Relaxed structures: Pm-3m KMgF3(100) on Pnma BaCO3(101)

4 cells of KMgF3(100) on 1 of BaCO3(101), with [011] along [010]; the film is strained by −2.4% and −4.7% in the plane and +2.5% along its normal. The learned potential PET-MAD placed the film on the substrate, for up to three pairs of terminations. DFT then relaxed up to 6 Å on each side of the interface, with the rest of the substrate held and the rest of the film rigid, and the same atoms of each slab alone.

The interface (16 Ba, 16 C, 60 F, 20 K, 20 Mg and 48 O atoms), relaxed in r2SCAN+rVV10:
180
Lattice="5.3228 0 0 0 10.9029 0 0 0 53.76" pbc="T T F"
O 2.86 10.708 7.053
O 5.108 10.702 7.063
C 3.984 0.339 7.353
Ba 1.323 2.091 7.418
O 0.213 4.519 7.869
O 2.439 4.506 7.884
O 3.985 1.497 7.965
C 1.327 5.086 8.143
Ba 1.328 8.829 8.159
O 1.331 6.248 8.742
O 3.989 8.286 9.006
Ba 3.989 5.659 9.767
C 3.989 9.294 9.802
O 1.33 2.111 10.038
O 2.875 9.822 10.182
O 5.105 9.817 10.187
Ba 3.992 1.452 10.746
C 1.33 3.216 10.714
O 2.446 3.745 11.071
O 0.215 3.75 11.065
O 2.871 7.011 12.086
O 5.113 7.011 12.086
Ba 1.331 9.323 12.409
C 3.992 7.542 12.458
O 0.21 0.952 12.95
O 2.452 0.952 12.95
O 3.992 8.628 13.162
C 1.331 1.482 13.323
Ba 1.331 5.095 13.269
O 1.331 2.512 14.107
O 3.992 4.622 14.178
Ba 3.992 2.038 15.016
C 3.992 5.652 14.962
O 1.331 9.408 15.123
O 2.871 6.181 15.335
O 5.113 6.181 15.335
C 1.331 10.495 15.827
Ba 3.992 8.714 15.876
O 0.21 0.122 16.199
O 2.452 0.122 16.199
O 2.871 3.404 17.216
O 5.113 3.404 17.216
Ba 1.331 5.716 17.539
C 3.992 3.935 17.588
O 0.21 8.248 18.08
O 2.452 8.248 18.08
O 3.992 5.021 18.292
Ba 1.331 1.488 18.399
C 1.331 8.778 18.453
O 1.331 9.807 19.237
O 3.992 1.014 19.308
C 3.992 2.044 20.092
Ba 3.992 9.334 20.146
O 1.331 5.801 20.253
O 2.871 2.574 20.465
O 5.113 2.574 20.465
Ba 3.992 5.106 21.006
C 1.331 6.887 20.957
O 0.21 7.408 21.328
O 2.442 7.418 21.333
O 2.85 10.707 22.304
O 5.082 10.653 22.442
C 3.956 0.32 22.709
Ba 1.329 2.107 22.675
O 2.458 4.688 23.183
O 0.229 4.613 23.27
O 3.954 1.441 23.355
C 1.346 5.161 23.623
Ba 1.291 8.719 23.598
O 1.34 6.152 24.446
O 3.957 8.132 24.461
Ba 4.023 5.601 25.325
C 3.913 9.102 25.318
O 2.878 9.845 25.395
O 1.281 1.8 25.513
Ba 4.059 1.226 26.02
C 1.292 3.028 25.959
O 2.376 3.662 25.995
O 4.957 9.351 26.049
O 0.154 3.55 26.341
F 3.667 5.224 28.096
Mg 4.915 9.198 28.144
F 3.528 7.862 28.194
F 3.585 10.671 28.316
F 3.512 2.402 28.382
Mg 4.95 3.78 28.388
F 0.885 7.788 28.386
F 0.9 10.579 28.393
Mg 2.262 6.491 28.536
F 0.846 2.322 28.64
F 0.993 5.103 28.584
Mg 2.18 1.014 28.67
F 4.809 3.804 30.445
K 4.945 6.527 30.419
K 2.226 9.183 30.38
F 4.862 9.206 30.415
K 4.886 0.988 30.498
K 2.215 3.756 30.486
F 2.341 6.494 30.483
F 2.267 0.984 30.564
F 0.906 2.4 32.484
F 3.57 2.389 32.519
Mg 4.891 3.764 32.488
F 0.905 5.129 32.471
F 3.561 5.115 32.534
Mg 2.25 6.487 32.519
F 0.92 7.849 32.466
F 3.581 7.839 32.516
Mg 4.898 9.203 32.468
F 0.899 10.57 32.507
F 3.565 10.56 32.529
Mg 2.237 1.022 32.551
F 2.239 1.03 34.536
K 4.9 1.03 34.536
K 2.239 3.756 34.536
F 4.9 3.756 34.536
F 2.239 6.482 34.536
K 4.9 6.482 34.536
K 2.239 9.207 34.536
F 4.9 9.207 34.536
Mg 2.239 1.03 36.56
F 0.908 2.393 36.56
F 3.569 2.393 36.56
Mg 4.9 3.756 36.56
F 0.908 5.119 36.56
F 3.569 5.119 36.56
Mg 2.239 6.482 36.56
F 0.908 7.845 36.56
F 3.569 7.845 36.56
Mg 4.9 9.207 36.56
F 0.908 10.57 36.56
F 3.569 10.57 36.56
F 2.239 1.03 38.584
K 4.9 1.03 38.584
K 2.239 3.756 38.584
F 4.9 3.756 38.584
F 2.239 6.482 38.584
K 4.9 6.482 38.584
K 2.239 9.207 38.584
F 4.9 9.207 38.584
Mg 2.239 1.03 40.608
F 0.908 2.393 40.608
F 3.569 2.393 40.608
Mg 4.9 3.756 40.608
F 0.908 5.119 40.608
F 3.569 5.119 40.608
Mg 2.239 6.482 40.608
F 0.908 7.845 40.608
F 3.569 7.845 40.608
Mg 4.9 9.207 40.608
F 0.908 10.57 40.608
F 3.569 10.57 40.608
F 2.237 1.031 42.637
K 4.896 1.027 42.636
K 2.234 3.752 42.636
F 4.898 3.756 42.637
F 2.237 6.482 42.637
K 4.896 6.478 42.636
K 2.234 9.204 42.636
F 4.898 9.208 42.637
Mg 2.238 1.031 44.673
F 0.906 2.393 44.666
F 3.568 2.394 44.663
Mg 4.899 3.757 44.673
F 0.906 5.12 44.663
F 3.568 5.119 44.666
Mg 2.238 6.482 44.673
F 0.906 7.844 44.666
F 3.568 7.845 44.663
Mg 4.899 9.208 44.673
F 0.906 10.571 44.663
F 3.568 10.57 44.666
F 2.238 1.032 46.699
K 4.901 1.032 46.663
K 2.24 3.758 46.663
F 4.899 3.758 46.699
F 2.238 6.483 46.699
K 4.901 6.484 46.663
K 2.24 9.21 46.663
F 4.899 9.209 46.699

The strained slab of Pm-3m KMgF3(100) alone (60 F, 20 K and 20 Mg atoms), relaxed in r2SCAN+rVV10:
100
Lattice="5.3228 0 0 0 10.9029 0 0 0 32" pbc="T T F"
F 0.908 2.393 6.844
F 3.57 2.399 6.846
F 0.913 5.121 6.846
F 3.574 5.121 6.845
F 3.57 7.85 6.841
F 3.573 10.573 6.842
F 0.909 7.845 6.851
F 0.911 10.572 6.85
Mg 2.242 1.033 6.975
Mg 4.904 3.759 6.974
Mg 2.244 6.485 6.975
Mg 4.903 9.21 6.976
F 2.242 1.033 8.947
K 4.904 1.034 8.892
K 2.241 3.759 8.889
F 4.904 3.758 8.946
F 2.244 6.484 8.947
K 4.908 6.484 8.893
K 2.24 9.211 8.889
F 4.899 9.21 8.947
Mg 2.244 1.032 10.973
F 0.903 2.386 10.961
F 3.565 2.403 10.962
Mg 4.905 3.758 10.973
F 0.92 5.113 10.961
F 3.581 5.128 10.961
Mg 2.244 6.483 10.973
F 0.902 7.835 10.959
F 3.563 7.856 10.963
Mg 4.904 9.209 10.973
F 0.92 10.564 10.96
F 3.581 10.58 10.962
F 2.242 1.032 12.996
K 4.904 1.032 12.996
K 2.242 3.757 12.996
F 4.904 3.757 12.996
F 2.242 6.483 12.996
K 4.904 6.483 12.996
K 2.242 9.209 12.996
F 4.904 9.209 12.996
Mg 2.242 1.032 15.02
F 0.912 2.395 15.02
F 3.573 2.395 15.02
Mg 4.904 3.757 15.02
F 0.912 5.12 15.02
F 3.573 5.12 15.02
Mg 2.242 6.483 15.02
F 0.912 7.846 15.02
F 3.573 7.846 15.02
Mg 4.904 9.209 15.02
F 0.912 10.572 15.02
F 3.573 10.572 15.02
F 2.242 1.032 17.044
K 4.904 1.032 17.044
K 2.242 3.757 17.044
F 4.904 3.757 17.044
F 2.242 6.483 17.044
K 4.904 6.483 17.044
K 2.242 9.209 17.044
F 4.904 9.209 17.044
Mg 2.242 1.032 19.068
F 0.912 2.395 19.068
F 3.573 2.395 19.068
Mg 4.904 3.757 19.068
F 0.912 5.12 19.068
F 3.573 5.12 19.068
Mg 2.242 6.483 19.068
F 0.912 7.846 19.068
F 3.573 7.846 19.068
Mg 4.904 9.209 19.068
F 0.912 10.572 19.068
F 3.573 10.572 19.068
F 2.241 1.032 21.097
K 4.9 1.028 21.096
K 2.238 3.754 21.096
F 4.902 3.758 21.097
F 2.241 6.484 21.097
K 4.9 6.48 21.096
K 2.238 9.205 21.096
F 4.902 9.21 21.097
Mg 2.241 1.032 23.133
F 0.91 2.394 23.126
F 3.571 2.395 23.123
Mg 4.903 3.758 23.133
F 0.91 5.121 23.123
F 3.571 5.12 23.126
Mg 2.241 6.484 23.133
F 0.91 7.846 23.126
F 3.571 7.847 23.123
Mg 4.903 9.21 23.133
F 0.91 10.572 23.123
F 3.571 10.572 23.126
K 4.905 1.034 25.123
K 2.243 3.76 25.123
K 4.905 6.485 25.123
K 2.243 9.211 25.123
F 2.242 1.033 25.159
F 4.903 3.759 25.159
F 2.242 6.485 25.159
F 4.903 9.211 25.159

The interface (16 Ba, 16 C, 60 F, 20 K, 20 Mg and 48 O atoms), relaxed in r2SCAN+rVV10:
180
Lattice="5.3228 0 0 0 10.9029 0 0 0 53.76" pbc="T T F"
O 2.86 10.708 7.038
O 5.108 10.702 7.048
C 3.984 0.339 7.338
Ba 1.323 2.091 7.403
O 3.985 1.497 7.95
O 0.213 4.519 7.854
O 2.439 4.506 7.869
C 1.327 5.086 8.128
Ba 1.328 8.829 8.143
O 1.331 6.248 8.726
O 3.989 8.286 8.991
Ba 3.989 5.659 9.752
C 3.989 9.294 9.787
O 1.33 2.111 10.023
O 2.875 9.822 10.166
O 5.105 9.817 10.172
Ba 3.992 1.452 10.731
C 1.33 3.216 10.699
O 2.446 3.745 11.056
O 0.215 3.75 11.05
O 2.871 7.011 12.07
O 5.113 7.011 12.07
C 3.992 7.542 12.443
Ba 1.331 9.323 12.394
O 0.21 0.952 12.935
O 2.452 0.952 12.935
O 3.992 8.628 13.147
C 1.331 1.482 13.308
Ba 1.331 5.095 13.254
O 1.331 2.512 14.092
O 3.992 4.622 14.163
C 3.992 5.652 14.947
Ba 3.992 2.038 15.001
O 1.331 9.408 15.108
O 2.871 6.181 15.32
O 5.113 6.181 15.32
C 1.331 10.495 15.812
Ba 3.992 8.714 15.861
O 0.21 0.122 16.184
O 2.452 0.122 16.184
O 2.871 3.404 17.201
O 5.113 3.404 17.201
Ba 1.331 5.716 17.524
C 3.992 3.935 17.573
O 0.21 8.248 18.065
O 2.452 8.248 18.065
O 3.992 5.021 18.277
Ba 1.331 1.488 18.384
C 1.331 8.778 18.438
O 1.331 9.807 19.222
O 3.992 1.014 19.293
C 3.992 2.044 20.077
Ba 3.992 9.334 20.131
O 1.331 5.801 20.238
O 2.871 2.574 20.45
O 5.113 2.574 20.45
C 1.331 6.887 20.942
Ba 3.992 5.106 20.991
O 0.214 7.411 21.316
O 2.447 7.411 21.316
O 2.873 10.679 22.338
O 5.111 10.678 22.34
Ba 1.331 2.115 22.64
C 3.992 0.321 22.662
O 0.216 4.655 23.221
O 2.448 4.653 23.222
O 3.992 1.456 23.286
C 1.332 5.162 23.621
Ba 1.331 8.745 23.614
O 1.332 6.148 24.453
O 3.993 8.18 24.531
Ba 3.994 5.617 25.317
C 3.993 9.25 25.27
O 1.333 1.906 25.454
O 2.876 9.783 25.62
O 5.11 9.781 25.622
Ba 3.994 1.332 25.913
C 1.333 3.109 25.972
O 0.211 3.679 26.206
O 2.454 3.679 26.207
K 1.333 0.05 28.259
K 1.333 5.548 28.34
F 3.995 5.766 28.253
K 3.995 8.481 28.337
F 3.995 0.4 28.381
F 1.334 8.287 28.384
F 1.333 2.707 28.544
K 3.995 3.086 28.609
F 0.001 9.772 30.34
F 2.667 9.77 30.34
Mg 3.995 0.235 30.445
F 0.012 4.338 30.405
F 2.656 4.336 30.405
Mg 3.995 5.704 30.414
F 2.669 7.041 30.428
F 5.319 7.043 30.428
Mg 1.333 8.391 30.371
Mg 1.333 2.92 30.475
F 2.682 1.589 30.567
F 5.306 1.59 30.567
F 1.333 8.42 32.437
K 1.333 0.212 32.468
F 3.995 0.164 32.475
F 1.333 2.994 32.484
K 3.995 2.953 32.497
K 1.333 5.694 32.459
F 3.995 5.672 32.455
K 3.995 8.398 32.451
Mg 3.995 0.225 34.495
F 0.003 1.588 34.495
F 2.664 1.588 34.495
Mg 1.333 2.95 34.495
F 0.003 4.313 34.495
F 2.664 4.313 34.495
Mg 3.995 5.676 34.495
F 0.003 7.039 34.495
F 2.664 7.039 34.495
Mg 1.333 8.402 34.495
F 0.003 9.765 34.495
F 2.664 9.765 34.495
K 1.333 0.225 36.519
F 3.995 0.225 36.519
F 1.333 2.95 36.519
K 3.995 2.95 36.519
K 1.333 5.676 36.519
F 3.995 5.676 36.519
F 1.333 8.402 36.519
K 3.995 8.402 36.519
Mg 3.995 0.225 38.543
F 0.003 1.588 38.543
F 2.664 1.588 38.543
Mg 1.333 2.95 38.543
F 0.003 4.313 38.543
F 2.664 4.313 38.543
Mg 3.995 5.676 38.543
F 0.003 7.039 38.543
F 2.664 7.039 38.543
Mg 1.333 8.402 38.543
F 0.003 9.765 38.543
F 2.664 9.765 38.543
K 1.333 0.225 40.567
F 3.995 0.225 40.567
F 1.333 2.95 40.567
K 3.995 2.95 40.567
K 1.333 5.676 40.567
F 3.995 5.676 40.567
F 1.333 8.402 40.567
K 3.995 8.402 40.567
Mg 3.998 0.225 42.59
F 0.002 1.589 42.6
F 2.663 1.585 42.602
Mg 1.336 2.951 42.59
F 0.002 4.311 42.602
F 2.664 4.315 42.6
Mg 3.998 5.677 42.59
F 0.002 7.041 42.6
F 2.663 7.037 42.602
Mg 1.336 8.402 42.59
F 0.002 9.762 42.602
F 2.664 9.766 42.6
F 3.996 0.226 44.612
F 1.334 2.952 44.612
F 3.996 5.677 44.612
F 1.334 8.403 44.612
K 1.334 0.225 44.663
K 3.995 2.951 44.663
K 1.334 5.677 44.663
K 3.995 8.402 44.663
Mg 3.994 0.224 46.585
Mg 1.333 2.95 46.585
Mg 3.994 5.676 46.585
Mg 1.333 8.402 46.585
F 2.662 1.585 46.712
F 5.321 1.589 46.708
F 0.001 4.311 46.712
F 2.66 4.315 46.708
F 2.662 7.037 46.712
F 5.321 7.041 46.708
F 0.001 9.763 46.712
F 2.66 9.766 46.708

The strained slab of Pm-3m KMgF3(100) alone (60 F, 20 K and 20 Mg atoms), relaxed in r2SCAN+rVV10:
100
Lattice="5.3228 0 0 0 10.9029 0 0 0 32" pbc="T T F"
K 1.335 0.228 6.888
F 3.995 0.228 6.851
F 1.334 2.953 6.851
K 3.996 2.954 6.888
K 1.335 5.68 6.888
F 3.995 5.679 6.851
F 1.334 8.405 6.851
K 3.996 8.405 6.888
Mg 3.995 0.228 8.866
F 0.003 1.59 8.883
F 2.664 1.59 8.883
Mg 1.334 2.953 8.866
F 0.003 4.316 8.883
F 2.664 4.316 8.883
Mg 3.995 5.679 8.866
F 0.003 7.042 8.883
F 2.664 7.042 8.883
Mg 1.334 8.405 8.866
F 0.003 9.767 8.883
F 2.664 9.768 8.883
K 1.334 0.228 10.911
F 3.995 0.227 10.906
F 1.334 2.953 10.906
K 3.996 2.953 10.911
K 1.334 5.679 10.911
F 3.995 5.679 10.906
F 1.334 8.405 10.906
K 3.996 8.405 10.911
Mg 3.996 0.227 12.938
F 0.004 1.59 12.938
F 2.665 1.59 12.938
Mg 1.334 2.953 12.938
F 0.004 4.316 12.938
F 2.665 4.316 12.938
Mg 3.996 5.679 12.938
F 0.004 7.041 12.938
F 2.665 7.041 12.938
Mg 1.334 8.404 12.938
F 0.004 9.767 12.938
F 2.665 9.767 12.938
K 1.334 0.227 14.962
F 3.996 0.227 14.962
F 1.334 2.953 14.962
K 3.996 2.953 14.962
K 1.334 5.679 14.962
F 3.996 5.679 14.962
F 1.334 8.404 14.962
K 3.996 8.404 14.962
Mg 3.996 0.227 16.986
F 0.004 1.59 16.986
F 2.665 1.59 16.986
Mg 1.334 2.953 16.986
F 0.004 4.316 16.986
F 2.665 4.316 16.986
Mg 3.996 5.679 16.986
F 0.004 7.041 16.986
F 2.665 7.041 16.986
Mg 1.334 8.404 16.986
F 0.004 9.767 16.986
F 2.665 9.767 16.986
K 1.334 0.227 19.01
F 3.996 0.227 19.01
F 1.334 2.953 19.01
K 3.996 2.953 19.01
K 1.334 5.679 19.01
F 3.996 5.679 19.01
F 1.334 8.404 19.01
K 3.996 8.404 19.01
Mg 3.999 0.228 21.033
F 0.003 1.592 21.043
F 2.664 1.587 21.044
Mg 1.337 2.954 21.033
F 0.003 4.313 21.044
F 2.665 4.317 21.043
Mg 3.999 5.679 21.033
F 0.003 7.043 21.043
F 2.664 7.039 21.044
Mg 1.337 8.405 21.033
F 0.003 9.765 21.044
F 2.665 9.769 21.043
K 1.335 0.228 23.106
F 3.997 0.228 23.055
F 1.335 2.954 23.055
K 3.996 2.953 23.106
K 1.335 5.679 23.106
F 3.997 5.68 23.055
F 1.335 8.405 23.055
K 3.996 8.405 23.106
Mg 3.995 0.227 25.028
Mg 1.334 2.953 25.028
Mg 3.995 5.678 25.028
Mg 1.334 8.404 25.028
F 2.663 1.588 25.155
F 5.322 1.592 25.151
F 0.001 4.314 25.155
F 2.661 4.317 25.151
F 2.663 7.039 25.155
F 5.322 7.043 25.151
F 0.001 9.765 25.155
F 2.661 9.769 25.151
